Relaxed point defects in Sr3P2 (C2/m)

Each is one defect in a periodic cell, named by the atoms that it adds and removes. Nearby atoms may have rearranged, and its site needn't be the most stable one. Unless it was free, the lattice is the bulk crystal's, which may come from another functional.

Ge in place of one P atom (GeP23Sr36, charge +3), relaxed in r2SCAN+rVV10:
60
Lattice="-9.0257 7.0871 0.0056 7.3677 2.3624 11.3186 1.658 9.4495 -11.3243" pbc="T T T"
Sr -1.574 11.787 -10.984
Sr -5.437 14.088 -8.107
Sr 0.408 9.616 -7.569
Sr -2.781 11.805 -7.044
P -5.65 11.847 -5.827
P -1.805 9.393 -5.491
P -1.933 14.259 -5.495
Ge 1.729 11.83 -5.435
Sr -4.687 9.424 -4.173
Sr 0.941 9.091 -4.028
Sr 4.507 11.875 -4.025
Sr -4.545 13.973 -4.039
Sr 0.871 14.465 -3.962
Sr 1.067 4.681 -3.87
Sr -1.599 11.737 -3.309
Sr -1.92 6.978 -3.248
Sr -1.862 16.602 -3.165
P 1.531 11.761 -2.97
P -7.967 9.423 -2.11
P 0.911 7.006 -2.047
P 0.879 16.58 -1.996
P -3.051 4.657 -1.566
P -2.889 9.432 -1.541
P -2.872 14.131 -1.508
P 5.979 11.78 -1.437
Sr 3.058 11.764 -0.389
Sr 3.268 7.03 -0.323
Sr -5.73 9.416 -0.295
Sr 0.062 4.639 -0.033
Sr -8.999 7.102 0.018
Sr -0.014 9.197 0.145
Sr -0.005 14.366 0.137
Sr -3.134 7.015 0.282
Sr -3.089 11.77 0.337
Sr 5.841 9.439 0.407
P 2.983 9.383 1.508
P 2.992 14.147 1.512
P 3.099 4.706 1.565
P -5.901 7.061 1.685
P -0.819 2.364 1.917
P -0.731 11.798 2.009
P 8.133 9.482 2.222
P -1.032 7.078 2.287
Sr 1.904 2.376 3.139
Sr 1.979 11.772 3.243
Sr 1.812 7.008 3.253
Sr -1.186 4.538 3.834
Sr -0.926 9.553 3.943
Sr -1.036 14.115 3.88
Sr -3.852 7.157 4.001
Sr 4.748 4.637 4.202
Sr 4.678 9.344 4.224
P 1.545 4.451 5.495
P 1.798 9.341 5.517
P 5.627 6.971 5.853
P -3.346 9.431 5.901
Sr 2.719 6.952 7.112
Sr -0.517 9.41 7.497
Sr 5.641 4.691 8.141
Sr 1.55 7.102 11.009

Ge in place of one P atom (GeP23Sr36, charge +2, atomic moments summing to 0.2 μB), relaxed in r2SCAN+rVV10:
60
Lattice="-9.0257 7.0871 0.0056 7.3677 2.3624 11.3186 1.658 9.4495 -11.3243" pbc="T T T"
Sr -1.53 11.798 -11.031
Sr -5.649 14.161 -8.163
Sr 0.524 9.539 -7.55
Sr -2.73 11.951 -7.137
P 3.234 9.448 -5.932
P -5.597 11.857 -5.887
P -1.787 9.55 -5.557
P -1.606 14.428 -5.553
Sr -4.655 9.462 -4.261
Sr 4.139 11.739 -4.177
Sr -4.934 14.23 -4.146
Sr 1.05 4.665 -3.991
Sr 0.924 9.473 -3.988
Sr 1.166 14.368 -3.891
Sr -1.843 7.076 -3.295
Sr -1.85 11.907 -3.291
Sr -1.864 16.525 -3.142
P 0.96 7.068 -2.257
P 0.985 11.88 -2.267
P -8.023 9.356 -2.239
P 0.856 16.524 -1.901
P 5.941 11.828 -1.6
P -3.106 14.153 -1.589
P -2.89 4.73 -1.546
P -2.894 9.416 -1.523
Sr 3.128 7.067 -0.354
Sr -5.747 9.401 -0.421
Sr 0.114 4.496 -0.25
Sr 3.169 11.865 -0.348
Sr 0.1 9.648 -0.238
Sr -0.004 14.208 -0.023
Sr 5.769 9.443 0.26
Sr -3.177 11.821 0.296
Sr -2.949 7.065 0.399
P -5.904 7.079 1.429
P 3.027 4.692 1.492
P 2.964 9.435 1.491
P 3.045 14.208 1.529
P -0.872 2.437 1.989
P -0.84 11.733 2.02
P 7.946 9.443 2.152
Sr 1.85 2.352 3.142
Sr 1.958 11.817 3.236
Sr 2.039 7.065 3.29
Sr -0.907 4.756 3.755
Sr -0.858 9.388 3.753
Sr -1.042 14.091 3.796
Sr 4.753 4.565 4.139
Sr -4.725 7.039 4.149
Sr 4.833 9.457 4.12
P 1.857 4.667 5.405
Ge -1.929 7.077 5.41
P 1.869 9.41 5.425
P 5.662 6.969 5.745
P -3.277 9.155 5.741
Sr 2.866 7.031 7.02
Sr -0.456 9.236 7.435
Sr 5.568 4.608 8.024
Sr 1.623 7.089 10.945
Sr -1.649 9.421 11.276

Ge in place of one P atom (GeP23Sr36, charge +1, atomic moments summing to 0.8 μB), relaxed in r2SCAN+rVV10:
60
Lattice="-9.0257 7.0871 0.0056 7.3677 2.3624 11.3186 1.658 9.4495 -11.3243" pbc="T T T"
Sr -1.535 11.793 -10.984
Sr -5.535 14.173 -8.073
Sr 0.587 9.476 -7.477
Sr -2.702 11.839 -7.103
P 3.37 9.446 -5.86
P -5.665 11.835 -5.863
P -1.73 9.491 -5.476
P -1.694 14.181 -5.473
Sr -4.719 9.492 -4.207
Sr 4.336 11.776 -4.199
Sr -4.713 14.178 -4.205
Sr 1.01 4.741 -3.923
Sr 1.041 9.451 -3.901
Sr 1.086 14.192 -3.843
Sr -1.9 7.112 -3.296
Sr -1.863 11.846 -3.263
Sr -1.861 16.52 -3.234
P -8.112 9.455 -2.152
P 0.853 7.092 -2.139
P 0.914 11.817 -2.131
P 0.897 16.528 -2.076
P -3.031 4.694 -1.551
P -3.064 9.49 -1.554
P 5.988 11.8 -1.538
P -3.088 14.175 -1.538
Sr 3.095 7.099 -0.316
Sr -5.869 9.456 -0.317
Sr 3.177 11.824 -0.325
Sr -0.004 4.61 -0.154
Sr -0.016 9.581 -0.137
Sr 9.001 11.788 -0.014
Sr -0.022 14.187 -0.005
Sr -3.214 7.095 0.203
Sr 5.797 9.433 0.324
Sr -3.24 11.836 0.332
P -5.945 7.085 1.55
P 3.028 14.171 1.545
P 2.987 4.738 1.557
P 2.982 9.454 1.559
Ge -0.718 7.079 2.009
P -0.875 2.396 2.082
P 8.088 9.461 2.097
P -0.939 11.772 2.108
Sr 1.888 2.345 3.249
Sr 1.856 11.838 3.255
Sr 2.091 7.084 3.421
Sr -1.093 14.173 3.84
Sr -0.97 4.663 3.952
Sr -0.963 9.486 3.962
Sr 4.73 4.656 4.209
Sr 4.711 9.519 4.21
Sr -4.414 7.069 4.278
P 1.776 4.695 5.514
P 1.774 9.459 5.521
P 5.579 7.086 5.79
P -3.342 9.409 5.855
Sr 2.696 7.072 7.151
Sr -0.568 9.419 7.488
Sr 5.496 4.687 8.041
Sr 1.522 7.072 11.012

Ge in place of one P atom (GeP23Sr36, atomic moments summing to 0.4 μB), loosely relaxed in r2SCAN+rVV10:
60
Lattice="-9.0257 7.0871 0.0056 7.3677 2.3624 11.3186 1.658 9.4495 -11.3243" pbc="T T T"
Sr -1.504 11.807 -10.989
Sr -5.492 14.184 -8.085
Sr 0.607 9.432 -7.46
Sr -2.693 11.817 -7.1
P 3.399 9.44 -5.856
P -5.64 11.824 -5.852
P -1.724 9.466 -5.479
P -1.722 14.173 -5.479
Sr -4.695 9.47 -4.216
Sr 4.347 11.798 -4.219
Sr -4.686 14.173 -4.218
Sr 1.042 4.735 -3.878
Sr 1.06 9.452 -3.874
Sr 1.073 14.189 -3.871
Sr -1.877 7.099 -3.272
Sr -1.861 11.833 -3.26
Sr -1.863 16.528 -3.248
P 0.877 7.093 -2.093
P -8.128 9.446 -2.134
P 0.909 11.82 -2.123
P 0.899 16.535 -2.109
P -3.045 4.69 -1.579
P -3.066 9.487 -1.575
P 5.985 11.804 -1.547
P -3.059 14.177 -1.536
Sr 3.154 7.094 -0.309
Sr -5.873 9.475 -0.327
Sr 3.183 11.82 -0.332
Sr -0.019 4.649 -0.026
Sr -0.024 9.532 -0.027
Sr -0.005 14.187 -0.005
Sr 0.012 18.884 0.001
Sr -3.243 7.083 0.199
Sr 5.846 9.451 0.329
Sr -3.188 11.813 0.341
P -5.985 7.081 1.52
P 3.029 9.457 1.55
P 3.064 14.176 1.54
P 3.024 4.737 1.555
P -0.856 2.305 2.083
Ge -0.935 7.087 2.129
P 8.135 9.452 2.088
P -0.874 11.875 2.081
Sr 1.9 2.324 3.242
Sr 1.882 11.842 3.239
Sr 1.899 7.098 3.336
Sr -0.992 4.605 3.905
Sr -1.007 9.568 3.902
Sr -1.058 14.201 3.865
Sr 4.681 4.718 4.219
Sr -4.3 7.082 4.195
Sr 4.692 9.473 4.221
P 1.773 4.707 5.497
P 1.765 9.469 5.496
P 5.624 7.092 5.827
P -3.385 9.444 5.843
Sr 2.695 7.085 7.119
Sr -0.59 9.43 7.451
Sr 5.49 4.704 8.047
Sr 1.521 7.065 10.985

Ge in place of one P atom (GeP47Sr72, charge -1), relaxed in r2SCAN+rVV10:
120
Lattice="1.658 9.4495 -11.3243 1.658 -9.4495 -11.3243 -18.0514 0 0.0112" pbc="T T T"
Sr -14.728 0 -22.633
Sr -8.883 -0.001 -22.321
P -11.691 -0.001 -21.144
P -6.599 0 -20.542
Sr -12.884 -2.356 -19.4
Sr -3.84 0 -19.385
Sr -12.881 2.356 -19.399
Sr -6.752 -2.368 -18.781
Sr 2.237 0.003 -18.756
Sr -6.751 2.367 -18.781
Sr -1.021 -2.363 -18.425
Sr -10.022 -0.002 -18.42
Sr -1.022 2.364 -18.424
P -3.976 -2.367 -17.172
P -3.976 2.367 -17.171
Ge -12.983 0 -17.144
P -0.076 -4.725 -16.797
P -9.043 -2.399 -16.793
P -0.119 0 -16.787
P -9.044 2.397 -16.794
P -0.076 4.726 -16.796
Sr -3.031 0 -15.551
Sr -3.035 -4.726 -15.542
Sr -12.022 -2.402 -15.546
Sr -12.021 2.403 -15.545
Sr -3.035 4.727 -15.542
Sr -15.33 -4.7 -15.176
Sr -6.312 -2.357 -15.189
Sr -6.313 2.357 -15.189
Sr -15.329 4.702 -15.176
Sr -15.338 0.001 -15.115
Sr -9.216 -4.726 -14.572
Sr -0.23 -2.362 -14.576
Sr -9.295 -0.001 -14.606
Sr -0.23 2.364 -14.576
Sr -9.214 4.724 -14.573
P -15.493 -7.078 -13.437
P -6.451 -4.731 -13.439
P -15.558 -2.384 -13.353
P -6.495 -0.001 -13.429
P -15.559 2.386 -13.352
P -6.45 4.73 -13.439
P -15.495 7.079 -13.436
P -10.4 -7.089 -12.863
P -1.407 -4.727 -12.87
P -1.407 0.001 -12.865
P -1.408 4.728 -12.871
P -10.4 7.088 -12.864
P -10.385 -2.38 -12.843
P -10.385 2.38 -12.843
Sr -13.217 -7.08 -11.655
Sr -13.213 -2.361 -11.654
Sr -4.209 0 -11.653
Sr -13.212 2.361 -11.655
Sr -13.217 7.079 -11.655
Sr -4.197 -4.724 -11.639
Sr -4.197 4.724 -11.639
Sr -7.364 -7.088 -11.325
Sr 1.648 -4.727 -11.314
Sr -7.384 -2.363 -11.333
Sr 1.641 0.001 -11.295
Sr -7.383 2.362 -11.334
Sr 1.645 4.728 -11.313
Sr -7.364 7.088 -11.325
Sr -1.53 -7.089 -11.012
Sr -10.539 -4.731 -10.987
Sr -1.519 -2.363 -11.003
Sr -10.531 0 -11.001
Sr -1.519 2.364 -11.003
Sr -10.54 4.731 -10.987
Sr -1.531 7.091 -11.013
P -4.328 -7.09 -9.777
P -13.344 -4.718 -9.78
P -4.322 -2.36 -9.778
P -13.342 0 -9.783
P -4.322 2.359 -9.778
P -13.346 4.718 -9.78
P -4.329 7.09 -9.778
P 0.735 -7.083 -9.229
P -8.252 -4.724 -9.217
P 0.726 -2.365 -9.182
P -8.269 0 -9.2
P 0.725 2.366 -9.182
P -8.252 4.723 -9.218
P 0.731 7.086 -9.227
Sr -5.495 -4.724 -8.066
Sr -14.536 -2.362 -8.075
Sr -5.496 0 -8.068
Sr -14.537 2.362 -8.075
Sr -5.495 4.723 -8.066
Sr -8.423 -2.368 -7.455
Sr -8.423 2.367 -7.455
Sr 0.61 -4.74 -7.443
Sr 0.599 0.001 -7.442
Sr 0.609 4.741 -7.444
Sr -11.712 -4.718 -7.092
Sr -2.667 -2.36 -7.107
Sr -11.708 -0.001 -7.101
Sr -2.666 2.361 -7.107
Sr -11.713 4.718 -7.092
P -5.632 -2.36 -5.85
P -14.663 0.001 -5.851
P -5.632 2.361 -5.851
P -14.653 -4.676 -5.849
P -14.654 4.677 -5.85
P -10.748 -2.352 -5.471
P -1.732 0 -5.468
P -10.749 2.352 -5.471
Sr -13.706 -2.345 -4.22
Sr -4.68 0.001 -4.223
Sr -13.707 2.347 -4.219
Sr -7.966 -2.363 -3.873
Sr -16.988 0 -3.851
Sr -7.966 2.363 -3.873
Sr -1.868 -2.37 -3.253
Sr -10.886 0 -3.252
Sr -1.867 2.371 -3.253
P -8.115 0 -2.12
P -3.053 0.001 -1.552
Sr -5.853 0.001 -0.324
